Relaxed structures from a DFT study of SiClN(CH3)2 adsorbed on Ni/Si-terminated NiSi(111)

They can include metastable forms and reference structures, such as a clean host or a free molecule. Learned potentials proposed many of the starting structures, and made any amorphous part.

A slab (C2ClH6NNi42Si49), relaxed in rev-vdW-DF2 with the first 51 atoms held:
101
Lattice="12.2077 0 0 -3.6401 9.4845 0 0 0 25" pbc="T T F"
Si 10.925 0.632 6
Si 5.643 3.794 6
Si 0.36 6.955 6
Ni 10.224 2.833 6.214
Ni 4.942 5.995 6.214
Ni -0.341 9.156 6.214
Si 5.426 0.475 6.349
Si 0.144 3.637 6.349
Si 7.069 6.798 6.349
Si 1.746 1.488 6.425
Si 8.671 4.65 6.425
Si 3.389 7.811 6.425
Ni 3.874 2.291 6.56
Ni -1.409 5.453 6.56
Ni 5.516 8.614 6.56
Si 8.455 1.331 6.774
Si 3.172 4.492 6.774
Si -2.11 7.654 6.774
Ni 6.365 2.25 7.511
Ni 1.083 5.412 7.511
Ni 8.008 8.573 7.511
Ni -0.119 1.743 7.78
Ni 6.806 4.905 7.78
Ni 1.523 8.066 7.78
Si 9.998 2.662 8.517
Si 4.716 5.824 8.517
Si -0.567 8.985 8.517
Ni 2.372 1.702 8.731
Ni 9.297 4.863 8.731
Ni 4.015 8.025 8.731
Si 6.102 0.357 8.942
Si 4.499 2.505 8.866
Si 0.82 3.518 8.942
Si -0.783 5.667 8.866
Si 7.745 6.68 8.942
Si 6.142 8.828 8.866
Ni 8.229 1.16 9.077
Ni 2.947 4.321 9.077
Ni -2.336 7.483 9.077
Si 0.603 0.2 9.291
Si 7.528 3.361 9.291
Si 2.246 6.522 9.291
Ni 10.721 1.119 10.028
Ni 5.438 4.28 10.028
Ni 0.156 7.441 10.028
Ni 4.236 0.612 10.296
Ni -1.046 3.773 10.296
Ni 5.879 6.934 10.296
Si 2.147 1.531 11.033
Si 9.072 4.692 11.033
Si 3.789 7.854 11.033
Ni 8.373 6.888 11.226
Ni 6.707 0.565 11.283
Ni 1.44 3.715 11.277
Si 8.856 1.327 11.418
Si 5.179 2.387 11.426
Si 3.574 4.522 11.39
Si -1.707 7.677 11.407
Si -0.114 5.541 11.469
Si 6.822 8.688 11.488
Ni 0.39 0.039 11.633
Ni 7.307 3.17 11.575
Ni 2.019 6.33 11.576
Si -0.317 2.24 11.818
Si 6.615 5.391 11.78
Si 1.33 8.54 11.774
Ni 9.749 3.126 12.515
Ni 4.495 6.304 12.533
Ni -0.802 9.448 12.577
Ni 3.306 2.598 12.796
Ni -1.995 5.747 12.827
Ni 4.929 8.914 12.86
Ni 5.736 2.478 13.649
Si 8.183 6.578 13.609
Si 6.533 0.229 13.685
Si 1.362 3.574 13.708
Ni 0.444 5.681 13.731
Ni 7.328 8.813 13.731
Si 7.864 3.176 13.928
Si 4.265 4.402 13.921
Si 2.593 6.386 13.93
Ni -0.585 1.828 13.98
Ni 6.45 4.997 13.969
Si -1.068 7.502 13.99
Ni 1.121 8.176 13.961
Si -2.731 9.322 14.035
Si 9.452 1.216 14.058
Si 4.169 0.942 14.217
Si -1.111 4.051 14.189
Si 5.824 7.196 14.272
Si 1.551 1.763 15.245
N 3.31 1.313 15.924
H 3.841 3.374 16.151
H -0.897 8.777 16.335
C 3.945 2.423 16.692
C 3.273 0.119 16.823
H 5.017 2.213 16.829
H 0.664 9.285 17.039
Cl 0.673 2.161 17.135
H 3.447 2.513 17.666
H 2.756 0.386 17.756

A slab (C2ClH6NNi42Si49), relaxed in rev-vdW-DF2 with the first 51 atoms held:
101
Lattice="12.2077 0 0 -3.6401 9.4845 0 0 0 25" pbc="T T F"
Si 10.925 0.632 6
Si 5.643 3.794 6
Si 0.36 6.955 6
Ni 10.224 2.833 6.214
Ni 4.942 5.995 6.214
Ni -0.341 9.156 6.214
Si 5.426 0.475 6.349
Si 0.144 3.637 6.349
Si 7.069 6.798 6.349
Si 1.746 1.488 6.425
Si 8.671 4.65 6.425
Si 3.389 7.811 6.425
Ni 3.874 2.291 6.56
Ni -1.409 5.453 6.56
Ni 5.516 8.614 6.56
Si 8.455 1.331 6.774
Si 3.172 4.492 6.774
Si -2.11 7.654 6.774
Ni 6.365 2.25 7.511
Ni 1.083 5.412 7.511
Ni 8.008 8.573 7.511
Ni -0.119 1.743 7.78
Ni 6.806 4.905 7.78
Ni 1.523 8.066 7.78
Si 9.998 2.662 8.517
Si 4.716 5.824 8.517
Si -0.567 8.985 8.517
Ni 2.372 1.702 8.731
Ni 9.297 4.863 8.731
Ni 4.015 8.025 8.731
Si 6.102 0.357 8.942
Si 4.499 2.505 8.866
Si 0.82 3.518 8.942
Si -0.783 5.667 8.866
Si 7.745 6.68 8.942
Si 6.142 8.828 8.866
Ni 8.229 1.16 9.077
Ni 2.947 4.321 9.077
Ni -2.336 7.483 9.077
Si 0.603 0.2 9.291
Si 7.528 3.361 9.291
Si 2.246 6.522 9.291
Ni 10.721 1.119 10.028
Ni 5.438 4.28 10.028
Ni 0.156 7.441 10.028
Ni 4.236 0.612 10.296
Ni -1.046 3.773 10.296
Ni 5.879 6.934 10.296
Si 2.147 1.531 11.033
Si 9.072 4.692 11.033
Si 3.789 7.854 11.033
Ni 6.73 0.564 11.22
Ni 8.364 6.868 11.238
Ni 1.441 3.74 11.252
Si 8.856 1.346 11.427
Si 3.586 4.513 11.418
Si -1.704 7.656 11.418
Si 5.182 2.362 11.489
Si -0.11 5.547 11.472
Si 6.812 8.689 11.454
Ni 0.4 0 11.576
Ni 7.32 3.173 11.588
Ni 2.021 6.333 11.591
Si -0.279 2.22 11.715
Si 6.566 5.395 11.791
Si 1.35 8.56 11.794
Ni -0.758 9.45 12.521
Ni 9.749 3.106 12.605
Ni 4.454 6.317 12.559
Ni 3.303 2.609 12.848
Ni -2.002 5.748 12.856
Ni 4.938 8.944 12.868
Si 6.576 0.333 13.634
Si 8.156 6.536 13.61
Ni 5.741 2.568 13.715
Si 1.297 3.442 13.656
Ni 0.43 5.654 13.728
Ni 7.449 8.776 13.66
Ni -0.36 1.774 13.862
Si 7.806 3.573 13.915
Si -2.628 9.426 13.949
Si 9.687 1.083 14.005
Ni 6.268 5.145 13.993
Si 2.558 6.381 13.958
Si -1.025 7.533 14.003
Ni 1.159 8.194 13.984
Si 4.141 4.405 14.052
Si 4.225 0.92 14.236
Si -1.077 4.022 14.186
Si 5.809 7.321 14.269
Si 8.985 2.58 15.636
N 10.448 3.756 15.994
H 9.172 5.465 16.021
H -0.387 2.188 16.455
C 9.971 5.022 16.63
H -1.395 5.729 16.696
C -0.721 3.144 16.881
H 0.14 3.826 16.952
Cl 8.242 2.172 17.545
H 9.587 4.803 17.637
H 11.056 2.979 17.88

A slab (C2ClH6NNi42Si49), relaxed in rev-vdW-DF2 with the first 51 atoms held:
101
Lattice="12.2077 0 0 -3.6401 9.4845 0 0 0 25" pbc="T T F"
Si 10.925 0.632 6
Si 5.643 3.794 6
Si 0.36 6.955 6
Ni 10.224 2.833 6.214
Ni 4.942 5.995 6.214
Ni -0.341 9.156 6.214
Si 5.426 0.475 6.349
Si 0.144 3.637 6.349
Si 7.069 6.798 6.349
Si 1.746 1.488 6.425
Si 8.671 4.65 6.425
Si 3.389 7.811 6.425
Ni 3.874 2.291 6.56
Ni -1.409 5.453 6.56
Ni 5.516 8.614 6.56
Si 8.455 1.331 6.774
Si 3.172 4.492 6.774
Si -2.11 7.654 6.774
Ni 6.365 2.25 7.511
Ni 1.083 5.412 7.511
Ni 8.008 8.573 7.511
Ni -0.119 1.743 7.78
Ni 6.806 4.905 7.78
Ni 1.523 8.066 7.78
Si 9.998 2.662 8.517
Si 4.716 5.824 8.517
Si -0.567 8.985 8.517
Ni 2.372 1.702 8.731
Ni 9.297 4.863 8.731
Ni 4.015 8.025 8.731
Si 6.102 0.357 8.942
Si 4.499 2.505 8.866
Si 0.82 3.518 8.942
Si -0.783 5.667 8.866
Si 7.745 6.68 8.942
Si 6.142 8.828 8.866
Ni 8.229 1.16 9.077
Ni 2.947 4.321 9.077
Ni -2.336 7.483 9.077
Si 0.603 0.2 9.291
Si 7.528 3.361 9.291
Si 2.246 6.522 9.291
Ni 10.721 1.119 10.028
Ni 5.438 4.28 10.028
Ni 0.156 7.441 10.028
Ni 4.236 0.612 10.296
Ni -1.046 3.773 10.296
Ni 5.879 6.934 10.296
Si 2.147 1.531 11.033
Si 9.072 4.692 11.033
Si 3.789 7.854 11.033
Ni 1.449 3.72 11.226
Ni 8.35 6.881 11.285
Ni 6.698 0.577 11.39
Si 8.86 1.351 11.375
Si 5.168 2.397 11.444
Si 3.576 4.508 11.416
Si -1.704 7.635 11.424
Si 6.852 8.709 11.403
Si -0.108 5.52 11.489
Ni 0.397 0 11.572
Ni 7.316 3.161 11.561
Ni 2.03 6.346 11.621
Si -0.301 2.225 11.78
Si 6.606 5.371 11.781
Si 1.333 8.537 11.809
Ni -0.809 9.438 12.519
Ni 9.773 3.127 12.555
Ni 4.471 6.282 12.579
Ni 4.981 8.87 12.707
Ni 3.314 2.574 12.848
Ni -2.002 5.736 12.858
Si 1.265 3.382 13.617
Ni 7.393 8.78 13.642
Ni 5.796 2.539 13.688
Ni 0.407 5.602 13.72
Si 8.167 6.552 13.68
Si 0.953 0.014 13.921
Si 9.583 1.175 13.888
Si 7.913 3.435 13.877
Si 7.13 0.722 13.953
Si 4.397 0.8 13.987
Ni -0.472 1.817 13.97
Si 4.204 4.349 13.995
Ni 6.358 5.07 13.983
Si 2.54 6.216 14.011
Ni 1.032 8.036 13.973
Si -1.136 7.499 14.079
Si 5.763 7.297 14.239
Si -1.099 4.017 14.294
Si 3.111 8.267 15.255
N 4.86 7.682 15.923
H 9.171 0.219 16.162
H 4.193 5.69 16.329
C 5.541 8.753 16.712
C 4.768 6.487 16.816
H 6.588 8.466 16.895
H 5.782 6.114 17.028
Cl 2.227 8.58 17.162
H 5.011 8.886 17.665
H 4.269 6.775 17.751

A slab (C2ClH6NNi42Si49), relaxed in rev-vdW-DF2 with the first 51 atoms held:
101
Lattice="12.2077 0 0 -3.6401 9.4845 0 0 0 25" pbc="T T F"
Si 10.925 0.632 6
Si 5.643 3.794 6
Si 0.36 6.955 6
Ni 10.224 2.833 6.214
Ni 4.942 5.995 6.214
Ni -0.341 9.156 6.214
Si 5.426 0.475 6.349
Si 0.144 3.637 6.349
Si 7.069 6.798 6.349
Si 1.746 1.488 6.425
Si 8.671 4.65 6.425
Si 3.389 7.811 6.425
Ni 3.874 2.291 6.56
Ni -1.409 5.453 6.56
Ni 5.516 8.614 6.56
Si 8.455 1.331 6.774
Si 3.172 4.492 6.774
Si -2.11 7.654 6.774
Ni 6.365 2.25 7.511
Ni 1.083 5.412 7.511
Ni 8.008 8.573 7.511
Ni -0.119 1.743 7.78
Ni 6.806 4.905 7.78
Ni 1.523 8.066 7.78
Si 9.998 2.662 8.517
Si 4.716 5.824 8.517
Si -0.567 8.985 8.517
Ni 2.372 1.702 8.731
Ni 9.297 4.863 8.731
Ni 4.015 8.025 8.731
Si 6.102 0.357 8.942
Si 4.499 2.505 8.866
Si 0.82 3.518 8.942
Si -0.783 5.667 8.866
Si 7.745 6.68 8.942
Si 6.142 8.828 8.866
Ni 8.229 1.16 9.077
Ni 2.947 4.321 9.077
Ni -2.336 7.483 9.077
Si 0.603 0.2 9.291
Si 7.528 3.361 9.291
Si 2.246 6.522 9.291
Ni 10.721 1.119 10.028
Ni 5.438 4.28 10.028
Ni 0.156 7.441 10.028
Ni 4.236 0.612 10.296
Ni -1.046 3.773 10.296
Ni 5.879 6.934 10.296
Si 2.147 1.531 11.033
Si 9.072 4.692 11.033
Si 3.789 7.854 11.033
Ni 8.389 6.888 11.202
Ni 6.69 0.563 11.305
Ni 1.42 3.725 11.339
Si 8.852 1.317 11.416
Si 5.197 2.397 11.368
Si 3.575 4.517 11.434
Si -1.683 7.687 11.427
Si -0.118 5.543 11.476
Ni 2.026 6.313 11.54
Si 6.81 8.68 11.507
Ni 7.338 3.175 11.571
Ni -3.261 9.48 11.56
Si -0.335 2.195 11.793
Si 6.636 5.404 11.775
Si 1.296 8.519 11.813
Ni 9.785 3.123 12.515
Ni 4.459 6.285 12.644
Ni -0.839 9.479 12.64
Ni 3.334 2.582 12.715
Ni -1.991 5.77 12.846
Ni 4.909 8.905 12.869
Ni 5.811 2.463 13.549
Si 8.219 6.672 13.6
Si 6.51 0.214 13.692
Ni 0.481 5.679 13.693
Ni 7.318 8.853 13.75
Si 1.219 3.344 13.761
Si 2.54 6.638 13.847
Si 0.859 0.08 13.906
Si 7.914 3.167 13.941
Si 9.46 1.224 14.032
Ni -0.571 1.86 13.992
Si 4.436 4.316 13.962
Ni 6.557 5.016 13.965
Si -1.113 7.536 14.035
Ni 1.023 8.291 14.039
Si -1.117 4.081 14.23
Si 4.146 1.065 14.258
Si 5.856 7.197 14.307
Si 2.831 3.526 15.424
N 3.583 1.828 15.97
H 1.633 0.984 16.188
H 5.529 2.634 16.334
C 2.592 1.003 16.724
C 4.783 2.015 16.849
H -0.666 9.46 16.825
H 5.221 1.029 17.069
Cl 2.347 4.348 17.304
H 2.433 1.444 17.718
H 4.473 2.502 17.784

A slab (C2ClH6NNi42Si49), relaxed in rev-vdW-DF2 with the first 51 atoms held:
101
Lattice="12.2077 0 0 -3.6401 9.4845 0 0 0 25" pbc="T T F"
Si 10.925 0.632 6
Si 5.643 3.794 6
Si 0.36 6.955 6
Ni 10.224 2.833 6.214
Ni 4.942 5.995 6.214
Ni -0.341 9.156 6.214
Si 5.426 0.475 6.349
Si 0.144 3.637 6.349
Si 7.069 6.798 6.349
Si 1.746 1.488 6.425
Si 8.671 4.65 6.425
Si 3.389 7.811 6.425
Ni 3.874 2.291 6.56
Ni -1.409 5.453 6.56
Ni 5.516 8.614 6.56
Si 8.455 1.331 6.774
Si 3.172 4.492 6.774
Si -2.11 7.654 6.774
Ni 6.365 2.25 7.511
Ni 1.083 5.412 7.511
Ni 8.008 8.573 7.511
Ni -0.119 1.743 7.78
Ni 6.806 4.905 7.78
Ni 1.523 8.066 7.78
Si 9.998 2.662 8.517
Si 4.716 5.824 8.517
Si -0.567 8.985 8.517
Ni 2.372 1.702 8.731
Ni 9.297 4.863 8.731
Ni 4.015 8.025 8.731
Si 6.102 0.357 8.942
Si 4.499 2.505 8.866
Si 0.82 3.518 8.942
Si -0.783 5.667 8.866
Si 7.745 6.68 8.942
Si 6.142 8.828 8.866
Ni 8.229 1.16 9.077
Ni 2.947 4.321 9.077
Ni -2.336 7.483 9.077
Si 0.603 0.2 9.291
Si 7.528 3.361 9.291
Si 2.246 6.522 9.291
Ni 10.721 1.119 10.028
Ni 5.438 4.28 10.028
Ni 0.156 7.441 10.028
Ni 4.236 0.612 10.296
Ni -1.046 3.773 10.296
Ni 5.879 6.934 10.296
Si 2.147 1.531 11.033
Si 9.072 4.692 11.033
Si 3.789 7.854 11.033
Ni 6.722 0.562 11.212
Ni 1.445 3.743 11.239
Ni 8.362 6.873 11.241
Si 8.838 1.345 11.389
Si 3.585 4.516 11.417
Si -1.706 7.663 11.419
Si 5.179 2.364 11.498
Si -0.113 5.543 11.478
Si 6.801 8.693 11.471
Ni 0.391 0.004 11.573
Ni 7.313 3.183 11.582
Ni 2.017 6.336 11.595
Si -0.275 2.231 11.728
Si 6.566 5.4 11.795
Si 1.337 8.557 11.792
Ni -0.769 9.457 12.532
Ni 9.731 3.078 12.601
Ni 4.451 6.321 12.563
Ni -2.011 5.749 12.844
Ni 3.301 2.614 12.854
Ni 4.934 8.97 12.898
Si 6.556 0.343 13.595
Si 1.273 3.444 13.642
Si 8.163 6.548 13.626
Ni 5.742 2.573 13.739
Ni 0.42 5.66 13.727
Ni 7.426 8.797 13.675
Ni -0.392 1.801 13.874
Si 7.822 3.505 13.947
Si -2.652 9.451 13.938
Ni 6.291 5.124 13.984
Si 2.55 6.38 13.962
Si -1.042 7.535 14.012
Ni 1.15 8.199 13.983
Si 9.646 1.114 14.05
Si 4.145 4.408 14.052
Si -1.113 4.048 14.247
Si 4.215 0.925 14.251
Si 5.809 7.304 14.268
Si 9.357 3.453 15.739
N 9.388 1.577 15.985
H 7.257 1.481 16.093
H 11.479 1.492 16.401
H 4.475 9.449 16.521
C 8.133 1.062 16.605
C 10.538 1.099 16.809
H 6.937 9.483 16.782
H 8.103 1.352 17.666
Cl 9.043 4.175 17.681
H 10.405 1.447 17.845
